Relaxed point defects in LuBiO4 (P2/c)

Each is one defect in a periodic cell, named by the atoms that it adds and removes. Nearby atoms may have rearranged, and its site needn't be the most stable one. Unless it was free, the lattice is the bulk crystal's, which may come from another functional.

V in place of one Bi atom (Bi15Lu16O64V), relaxed in r2SCAN:
96
Lattice="0 10.8295 0 -10.3644 5.4148 -0.2305 -0.6888 5.4148 10.7856" pbc="T T T"
O -6.46 13.803 -0.006
O -1.305 2.937 0.14
O -9.13 5.133 0.092
O -1.308 8.33 0.141
O -6.702 8.454 0.148
O -3.895 5.213 0.181
O -3.96 10.578 0.215
O -8.931 10.39 0.251
Lu -10.419 6.746 1.1
Lu -10.425 12.131 1.143
Lu -5.299 6.745 1.25
V -7.863 9.372 1.165
Lu -5.297 12.125 1.206
Bi -7.858 14.774 1.17
Bi -2.681 3.977 1.288
Bi -2.674 9.399 1.288
O -6.794 10.375 2.094
O -9.006 8.463 2.199
O -6.576 5.116 2.252
O -9.263 13.816 2.347
O -1.388 5.152 2.358
O -4.054 8.359 2.432
O -1.441 10.616 2.395
O -4.053 13.749 2.438
O -6.661 13.235 2.692
O -1.411 2.491 2.835
O -6.497 7.78 2.827
O -1.447 7.896 2.828
O -9.31 16.566 2.8
O -4.091 5.647 2.883
O -4.172 11.079 2.891
O -9.401 11.178 2.867
Lu -10.596 9.533 3.803
Bi -7.99 6.877 3.884
Lu -5.464 9.49 3.901
Bi -8.064 12.299 3.913
Bi -2.847 12.273 3.934
Lu -5.432 14.921 3.93
Bi -2.841 6.865 3.984
Lu -0.264 9.554 4.055
O -6.758 11.066 4.895
O -9.415 7.917 4.986
O -6.788 16.446 4.976
O -1.58 5.654 5.065
O -4.243 7.885 5.129
O -1.626 11.081 5.081
O -4.22 13.293 5.123
O -9.433 13.353 5.053
O -6.818 8.342 5.423
O -6.823 13.735 5.412
O -1.643 8.344 5.522
O -9.446 10.603 5.487
O -1.612 13.769 5.537
O -9.483 16.021 5.502
O -4.282 5.153 5.593
O -4.321 10.55 5.597
Lu -5.596 6.717 6.618
Bi -8.197 9.388 6.571
Lu -5.597 12.137 6.618
Bi -8.206 14.806 6.554
Bi -3.02 9.393 6.675
Bi -3.019 14.777 6.68
Lu -0.444 6.718 6.752
Lu -0.447 12.136 6.752
O -6.915 10.593 7.628
O -6.951 16.007 7.646
O -9.587 13.769 7.709
O -9.583 19.162 7.722
O -1.747 5.139 7.767
O -4.396 8.356 7.839
O -1.712 10.538 7.76
O -4.437 13.784 7.819
O -6.965 7.929 8.086
O -1.791 7.872 8.243
O -9.623 11.049 8.167
O -6.984 13.318 8.156
O -1.821 13.283 8.248
O -9.651 16.495 8.243
O -4.419 11.091 8.285
O -4.462 16.497 8.304
Lu -10.94 14.907 9.229
Bi -8.341 17.722 9.23
Lu -5.772 9.554 9.309
Bi -8.411 12.294 9.266
Lu -5.81 14.948 9.33
Bi -3.199 6.872 9.393
Bi -3.197 12.272 9.442
Lu -0.609 14.923 9.437
O -7.097 11.137 10.339
O -9.886 13.222 10.332
O -7.018 16.584 10.272
O -9.746 18.664 10.448
O -4.593 7.908 10.546
O -1.862 11.079 10.472
O -4.633 13.327 10.531
O -1.954 16.471 10.485

V in place of one Bi atom (Bi15Lu16O64V, charge +2), loosely relaxed in r2SCAN:
96
Lattice="0 10.8295 0 -10.3644 5.4148 -0.2305 -0.6888 5.4148 10.7856" pbc="T T T"
O -6.73 8.347 -0.017
O -6.426 13.833 -0.024
O -1.27 2.934 0.125
O -9.125 5.132 0.121
O -3.887 5.212 0.185
O -1.304 8.338 0.151
O -8.998 10.369 0.223
O -3.97 10.58 0.23
V -8.219 9.024 0.877
Lu -5.179 12.248 1.137
Lu -5.26 6.703 1.196
Lu -10.433 12.16 1.168
Bi -7.849 14.746 1.176
Lu -0.143 1.261 1.343
Bi -2.633 3.99 1.269
Bi -2.712 9.36 1.288
O -9.28 8.385 2.08
O -6.641 5.182 2.289
O -6.933 9.283 2.34
O -1.395 5.19 2.374
O -1.539 10.617 2.425
O -9.272 13.828 2.382
O -4.057 13.81 2.394
O -4.095 8.352 2.464
O -6.676 13.189 2.618
O -6.683 7.875 2.697
O -1.468 2.504 2.832
O -1.467 7.911 2.834
O -9.275 11.137 2.813
O -9.393 16.559 2.81
O -4.126 5.69 2.885
O -4.273 11.12 2.895
Lu -10.61 9.573 3.801
Bi -2.864 12.247 3.934
Bi -8.071 12.341 3.937
Lu -5.39 14.927 3.901
Bi -8.109 6.728 4.038
Bi -2.851 6.861 3.989
Lu -5.375 9.5 4.031
Lu -0.299 9.548 4.059
O -6.724 11.095 4.862
O -6.63 16.515 4.945
O -9.442 7.984 4.977
O -1.55 5.697 5.065
O -1.581 11.12 5.088
O -4.209 13.314 5.109
O -9.435 13.402 5.091
O -4.218 7.904 5.159
O -6.828 8.329 5.412
O -6.826 13.782 5.357
O -1.629 8.375 5.536
O -9.42 10.664 5.481
O -9.333 16.117 5.466
O -4.246 5.172 5.588
O -4.251 10.596 5.601
O -1.597 13.807 5.552
Lu -5.56 6.742 6.641
Bi -8.187 9.419 6.551
Lu -5.568 12.17 6.593
Bi -8.181 14.788 6.6
Bi -2.988 9.412 6.701
Bi -3 14.798 6.692
Lu -0.442 6.745 6.761
Lu -0.441 12.193 6.766
O -6.915 10.631 7.621
O -6.958 16.047 7.672
O -9.554 19.202 7.725
O -1.756 5.188 7.793
O -4.371 8.371 7.831
O -1.682 10.579 7.751
O -9.577 13.791 7.754
O -4.407 13.795 7.839
O -6.937 7.939 8.096
O -6.96 13.344 8.064
O -1.773 7.911 8.241
O -9.638 11.102 8.203
O -9.645 16.524 8.249
O -4.395 11.107 8.272
O -1.79 13.317 8.256
O -4.479 16.509 8.325
Bi -8.321 12.284 9.232
Bi -8.306 17.725 9.242
Lu -10.952 20.349 9.226
Lu -5.741 9.559 9.294
Bi -3.163 6.859 9.358
Lu -0.617 9.53 9.417
Bi -3.182 12.304 9.425
Lu -5.818 14.969 9.356
O -7.067 11.094 10.324
O -9.81 13.252 10.408
O -7.084 16.551 10.408
O -4.537 7.93 10.507
O -1.877 11.091 10.478
O -4.625 13.335 10.544
O -1.96 16.46 10.481
O -9.716 18.655 10.478
